Relaxed structures: P63mc GaN(10-10) on Immm K2PtS2(011)

4 cells of GaN(10-10) on 3 of K2PtS2(011), with [1-210] along [11-1]; the film is strained by −0.1% and −4.1% in the plane and +1.5% along its normal. The learned potential PET-MAD placed the film on the substrate, for up to three pairs of terminations. DFT then relaxed up to 6 Å on each side of the interface, with the rest of the substrate held and the rest of the film rigid, and the same atoms of each slab alone.

The interface (56 Ga, 24 K, 56 N, 12 Pt and 24 S atoms), relaxed in r2SCAN+rVV10:
172
Lattice="1.8051 5.8401 0 -9.0253 5.8401 0 0 0 53.76" pbc="T T F"
K -0.001 1.288 6.819
K -5.416 7.128 6.819
K -1.806 7.128 6.819
S -5.419 3.858 7.185
S -1.809 3.858 7.185
S -7.224 9.698 7.185
Pt -7.226 4.74 8.43
Pt -3.615 4.74 8.43
Pt -0.005 4.74 8.43
S -5.419 5.673 9.655
S -1.809 5.673 9.655
S -7.224 11.513 9.655
K -1.806 2.476 10.187
K -7.221 8.316 10.187
K -3.611 8.316 10.187
K -7.22 5.433 12.307
K -3.61 5.433 12.307
K 0 5.433 12.307
S 0 2.225 12.813
S -5.415 8.065 12.813
S -1.805 8.065 12.813
Pt -1.805 3.152 14.037
Pt -7.22 8.993 14.037
Pt -3.61 8.993 14.037
S -3.61 4.08 15.26
S 0 4.08 15.26
S -5.415 9.92 15.26
K 0 0.871 15.766
K -5.415 6.712 15.766
K -1.805 6.712 15.766
K -5.415 3.857 17.93
K -1.805 3.857 17.93
K -7.22 9.697 17.93
S -7.22 6.489 18.436
S -3.61 6.489 18.436
S 0 6.489 18.436
Pt 0 1.576 19.66
Pt -5.415 7.416 19.66
Pt -1.805 7.416 19.66
S -1.805 2.504 20.884
S -7.22 8.344 20.884
S -3.61 8.344 20.884
K -7.22 5.135 21.39
K -3.61 5.135 21.39
K 0 5.135 21.39
K -0.029 2.181 23.513
K -5.399 8.133 23.462
K -1.808 8.075 23.633
S -5.353 4.949 23.888
S -7.38 10.723 24.071
S -1.73 4.897 24.2
Pt -7.219 5.754 25.137
Pt -3.633 5.81 25.295
Pt 0.004 5.742 25.54
S -5.491 6.763 26.299
S -8.825 6.449 26.695
K -7.214 9.143 26.681
S -1.95 6.612 26.786
K -3.809 9.396 26.845
K -1.743 3.164 26.956
N -0.428 3.544 29.223
N -5.396 4.979 29.196
Ga -8.652 5.995 29.185
N 0.41 6.499 29.248
Ga -2.685 7.324 29.2
N -4.447 7.937 29.159
Ga -3.692 4.508 29.558
Ga -7.763 8.887 29.634
Ga -5.532 6.666 30.011
N -3.358 2.763 30.128
Ga -0.592 5.208 30.105
N -7.414 7.141 30.143
Ga -4.633 9.542 30.108
N -6.488 10.156 30.113
Ga -1.49 2.262 30.153
N -2.447 5.722 30.207
N -0.871 2.086 32.012
Ga -4.005 2.98 32.012
N 0.026 5 31.992
Ga -3.104 5.94 32.036
N -4.955 6.471 31.955
Ga -8.05 7.356 32.025
N -4.044 9.379 31.99
Ga -7.143 10.333 32.016
Ga -1.042 3.737 32.949
Ga -5.99 5.192 32.932
Ga -0.135 6.645 32.945
Ga -5.108 8.103 32.936
N -6.97 8.656 32.945
N -2.916 4.262 32.955
N -7.857 5.724 32.975
N -1.999 7.186 32.972
N -0.428 3.543 34.774
Ga -3.53 4.458 34.789
N -5.392 5.003 34.774
Ga -8.494 5.918 34.789
N 0.474 6.463 34.774
Ga -2.627 7.378 34.789
N -4.49 7.923 34.774
Ga -7.591 8.838 34.789
Ga -1.498 2.27 35.746
Ga -0.596 5.191 35.746
Ga -5.56 6.651 35.746
Ga -4.657 9.571 35.746
N -3.361 2.811 35.76
N -2.459 5.731 35.76
N -7.423 7.191 35.76
N -6.52 10.111 35.76
N -0.879 2.083 37.571
Ga -3.981 2.998 37.586
N 0.023 5.003 37.571
Ga -3.079 5.918 37.586
N -4.941 6.463 37.571
Ga -8.043 7.378 37.586
N -4.038 9.383 37.571
Ga -7.14 10.298 37.586
Ga -1.047 3.731 38.543
Ga -6.011 5.191 38.543
Ga -0.144 6.651 38.543
Ga -5.108 8.111 38.543
N -2.91 4.271 38.558
N -7.874 5.731 38.558
N -2.007 7.191 38.558
N -6.971 8.651 38.558
N -0.428 3.543 40.369
Ga -3.53 4.458 40.383
N -5.392 5.003 40.369
Ga -8.494 5.918 40.383
N 0.474 6.463 40.369
Ga -2.627 7.378 40.383
N -4.49 7.923 40.369
Ga -7.591 8.838 40.383
Ga -1.498 2.27 41.34
Ga -0.596 5.191 41.34
Ga -5.56 6.651 41.34
Ga -4.657 9.571 41.34
N -3.361 2.811 41.355
N -2.459 5.731 41.355
N -7.423 7.191 41.355
N -6.52 10.111 41.355
N -0.87 2.078 43.163
Ga -3.968 2.997 43.191
N 0.032 4.998 43.163
Ga -3.066 5.917 43.191
N -4.932 6.458 43.163
Ga -8.03 7.377 43.191
N -4.029 9.378 43.163
Ga -7.127 10.297 43.191
Ga -1.067 3.736 44.083
Ga -6.031 5.196 44.083
Ga -0.164 6.656 44.083
Ga -5.128 8.116 44.083
N -2.916 4.273 44.156
N -7.88 5.733 44.156
N -2.013 7.193 44.156
N -6.977 8.653 44.156
N -0.409 3.534 45.963
N -5.373 4.994 45.963
N 0.493 6.454 45.963
N -4.471 7.914 45.963
Ga -3.519 4.459 46.062
Ga -8.483 5.919 46.062
Ga -2.617 7.379 46.062
Ga -7.581 8.839 46.062
Ga -1.671 2.323 46.646
Ga -0.769 5.243 46.646
Ga -5.733 6.703 46.646
Ga -4.83 9.623 46.646
N -3.378 2.816 46.949
N -2.475 5.736 46.949
N -7.439 7.196 46.949
N -6.537 10.117 46.949

The strained slab of P63mc GaN(10-10) alone (56 Ga and 56 N atoms), relaxed in r2SCAN+rVV10:
112
Lattice="1.8051 5.8401 0 -9.0253 5.8401 0 0 0 32" pbc="T T F"
N -0.437 3.548 7.118
N -5.401 5.008 7.119
N 0.465 6.468 7.118
N -4.499 7.928 7.118
Ga -3.694 4.511 7.406
Ga -8.657 5.971 7.406
Ga -2.791 7.431 7.406
Ga -7.755 8.891 7.406
Ga -1.482 2.27 7.994
Ga -0.58 5.19 7.994
Ga -5.543 6.65 7.994
Ga -4.641 9.57 7.994
N -3.338 2.803 8.099
N -2.435 5.723 8.099
N -7.399 7.183 8.099
N -6.496 10.103 8.099
N -0.88 2.085 9.911
N 0.022 5.005 9.911
N -4.942 6.465 9.911
N -4.039 9.385 9.911
Ga -3.996 3.006 9.976
Ga -3.094 5.926 9.976
Ga -8.058 7.386 9.976
Ga -7.155 10.307 9.976
Ga -1.032 3.729 10.87
N -2.9 4.269 10.902
Ga -5.996 5.189 10.87
N -7.864 5.729 10.902
Ga -0.13 6.649 10.87
N -1.997 7.189 10.902
Ga -5.094 8.109 10.87
N -6.961 8.649 10.902
N -0.426 3.545 12.71
Ga -3.527 4.46 12.725
N -5.39 5.005 12.71
Ga -8.491 5.92 12.725
N 0.477 6.465 12.71
Ga -2.625 7.38 12.725
N -4.487 7.925 12.71
Ga -7.589 8.84 12.725
Ga -1.496 2.272 13.682
N -3.359 2.813 13.696
Ga -0.593 5.192 13.682
N -2.456 5.733 13.696
Ga -5.557 6.652 13.682
N -7.42 7.193 13.696
Ga -4.654 9.573 13.682
N -6.517 10.113 13.696
N -0.877 2.085 15.507
Ga -3.979 3 15.522
N 0.026 5.005 15.507
Ga -3.076 5.92 15.522
N -4.938 6.465 15.507
Ga -8.04 7.38 15.522
N -4.036 9.385 15.507
Ga -7.137 10.3 15.522
Ga -1.044 3.732 16.479
N -2.907 4.273 16.494
Ga -6.008 5.192 16.479
N -7.871 5.733 16.494
Ga -0.142 6.652 16.479
N -2.005 7.193 16.494
Ga -5.106 8.113 16.479
N -6.969 8.653 16.494
N -0.426 3.545 18.304
Ga -3.527 4.46 18.319
N -5.39 5.005 18.304
Ga -8.491 5.92 18.319
N 0.477 6.465 18.304
Ga -2.625 7.38 18.319
N -4.487 7.925 18.304
Ga -7.589 8.84 18.319
Ga -1.496 2.272 19.276
N -3.359 2.813 19.291
Ga -0.593 5.192 19.276
N -2.456 5.733 19.291
Ga -5.557 6.652 19.276
N -7.42 7.193 19.291
Ga -4.654 9.573 19.276
N -6.517 10.113 19.291
N -0.868 2.08 21.099
Ga -3.966 2.999 21.127
N 0.035 5 21.099
Ga -3.063 5.919 21.127
N -4.929 6.46 21.099
Ga -8.027 7.379 21.127
N -4.026 9.38 21.099
Ga -7.124 10.299 21.127
Ga -1.064 3.738 22.019
Ga -6.028 5.198 22.019
Ga -0.161 6.658 22.019
Ga -5.125 8.118 22.019
N -2.913 4.275 22.092
N -7.877 5.735 22.092
N -2.011 7.195 22.092
N -6.974 8.655 22.092
N -0.407 3.535 23.899
N -5.371 4.995 23.899
N 0.496 6.456 23.899
N -4.468 7.916 23.899
Ga -3.517 4.461 23.998
Ga -8.48 5.921 23.998
Ga -2.614 7.381 23.998
Ga -7.578 8.841 23.998
Ga -1.669 2.325 24.581
Ga -0.766 5.245 24.581
Ga -5.73 6.705 24.581
Ga -4.827 9.625 24.581
N -3.375 2.818 24.885
N -2.473 5.738 24.885
N -7.437 7.198 24.885
N -6.534 10.118 24.885
